Relaxed structures: CaMgAsI

Biaxial strain was applied to CaMgAsI in the (001) plane. Positive strain is tensile. Indices refer to the conventional cell of the ordered crystal (Pmm2). The atoms and the rest of the lattice relaxed, so that the only stress is the imposed one.

CaMgAsI (Pmm2), relaxed in AM05 (Quantum ESPRESSO):
{"group": "Pmm2", "cell": {"a": 4.511, "b": 4.745, "c": 6.81}, "sites": [["As", "1b", 0, 0.5, 0.7062], ["Ca", "1a", 0, 0, 0.4899], ["I", "1c", 0.5, 0, 0.1664], ["Mg", "1d", 0.5, 0.5, 0.8737]]}

CaMgAsI (Pmm2), relaxed in PBE+D3(BJ) (SIESTA):
{"group": "Pmm2", "cell": {"a": 4.51, "b": 4.705, "c": 6.776}, "sites": [["As", "1b", 0, 0.5, 0.7063], ["Ca", "1a", 0, 0, 0.4877], ["I", "1c", 0.5, 0, 0.1654], ["Mg", "1d", 0.5, 0.5, 0.8768]]}

CaMgAsI (Pmm2), +1% biaxial strain in the (001) plane, relaxed in AM05 (Quantum ESPRESSO):
{"group": "Pmm2", "cell": {"a": 4.556, "b": 4.793, "c": 6.718}, "sites": [["As", "1b", 0, 0.5, 0.7065], ["Ca", "1a", 0, 0, 0.4906], ["I", "1c", 0.5, 0, 0.1665], ["Mg", "1d", 0.5, 0.5, 0.8726]]}

CaMgAsI (Pmm2), +1% biaxial strain in the (001) plane, relaxed in PBE+D3(BJ) (SIESTA):
{"group": "Pmm2", "cell": {"a": 4.555, "b": 4.752, "c": 6.678}, "sites": [["As", "1b", 0, 0.5, 0.7065], ["Ca", "1a", 0, 0, 0.4884], ["I", "1c", 0.5, 0, 0.1654], ["Mg", "1d", 0.5, 0.5, 0.8759]]}

CaMgAsI (Pmm2), +2% biaxial strain in the (001) plane, relaxed in PBEsol (VASP):
{"group": "Pmm2", "cell": {"a": 4.588, "b": 4.803, "c": 6.554}, "sites": [["As", "1b", 0, 0.5, 0.7086], ["Ca", "1a", 0, 0, 0.4896], ["I", "1c", 0.5, 0, 0.1646], ["Mg", "1d", 0.5, 0.5, 0.8734]]}

CaMgAsI (Pmm2), +2% biaxial strain in the (001) plane, relaxed in AM05 (Quantum ESPRESSO):
{"group": "Pmm2", "cell": {"a": 4.601, "b": 4.84, "c": 6.623}, "sites": [["As", "1b", 0, 0.5, 0.7067], ["Ca", "1a", 0, 0, 0.4914], ["I", "1c", 0.5, 0, 0.1665], ["Mg", "1d", 0.5, 0.5, 0.8716]]}

CaMgAsI (Pmm2), +2% biaxial strain in the (001) plane, relaxed in PBE+D3(BJ) (SIESTA):
{"group": "Pmm2", "cell": {"a": 4.6, "b": 4.799, "c": 6.576}, "sites": [["As", "1b", 0, 0.5, 0.7067], ["Ca", "1a", 0, 0, 0.4892], ["I", "1c", 0.5, 0, 0.1654], ["Mg", "1d", 0.5, 0.5, 0.875]]}

CaMgAsI (Pmm2), +3% biaxial strain in the (001) plane, relaxed in PBEsol (VASP):
{"group": "Pmm2", "cell": {"a": 4.633, "b": 4.85, "c": 6.449}, "sites": [["As", "1b", 0, 0.5, 0.709], ["Ca", "1a", 0, 0, 0.4905], ["I", "1c", 0.5, 0, 0.1644], ["Mg", "1d", 0.5, 0.5, 0.8723]]}

CaMgAsI (Pmm2), +3% biaxial strain in the (001) plane, relaxed in AM05 (Quantum ESPRESSO):
{"group": "Pmm2", "cell": {"a": 4.646, "b": 4.888, "c": 6.523}, "sites": [["As", "1b", 0, 0.5, 0.7069], ["Ca", "1a", 0, 0, 0.4923], ["I", "1c", 0.5, 0, 0.1665], ["Mg", "1d", 0.5, 0.5, 0.8705]]}

CaMgAsI (Pmm2), +3% biaxial strain in the (001) plane, relaxed in PBE+D3(BJ) (SIESTA):
{"group": "Pmm2", "cell": {"a": 4.645, "b": 4.846, "c": 6.467}, "sites": [["As", "1b", 0, 0.5, 0.707], ["Ca", "1a", 0, 0, 0.49], ["I", "1c", 0.5, 0, 0.1652], ["Mg", "1d", 0.5, 0.5, 0.874]]}

CaMgAsI (Pmm2), +3% biaxial strain in the (001) plane, other dimensions held, relaxed in PBEsol (VASP):
{"group": "Pmm2", "cell": {"a": 4.633, "b": 4.85, "c": 6.751}, "sites": [["As", "1b", 0, 0.5, 0.7072], ["Ca", "1a", 0, 0, 0.4908], ["I", "1c", 0.5, 0, 0.1686], ["Mg", "1d", 0.5, 0.5, 0.8696]]}

CaMgAsI (Pmm2), +3% biaxial strain in the (001) plane, other dimensions held, relaxed in AM05 (Quantum ESPRESSO):
{"group": "Pmm2", "cell": {"a": 4.646, "b": 4.888, "c": 6.81}, "sites": [["As", "1b", 0, 0.5, 0.7053], ["Ca", "1a", 0, 0, 0.4924], ["I", "1c", 0.5, 0, 0.1711], ["Mg", "1d", 0.5, 0.5, 0.8674]]}

CaMgAsI (Pmm2), +3% biaxial strain in the (001) plane, other dimensions held, relaxed in PBE+D3(BJ) (SIESTA):
{"group": "Pmm2", "cell": {"a": 4.645, "b": 4.846, "c": 6.776}, "sites": [["As", "1b", 0, 0.5, 0.7056], ["Ca", "1a", 0, 0, 0.4902], ["I", "1c", 0.5, 0, 0.1688], ["Mg", "1d", 0.5, 0.5, 0.8716]]}
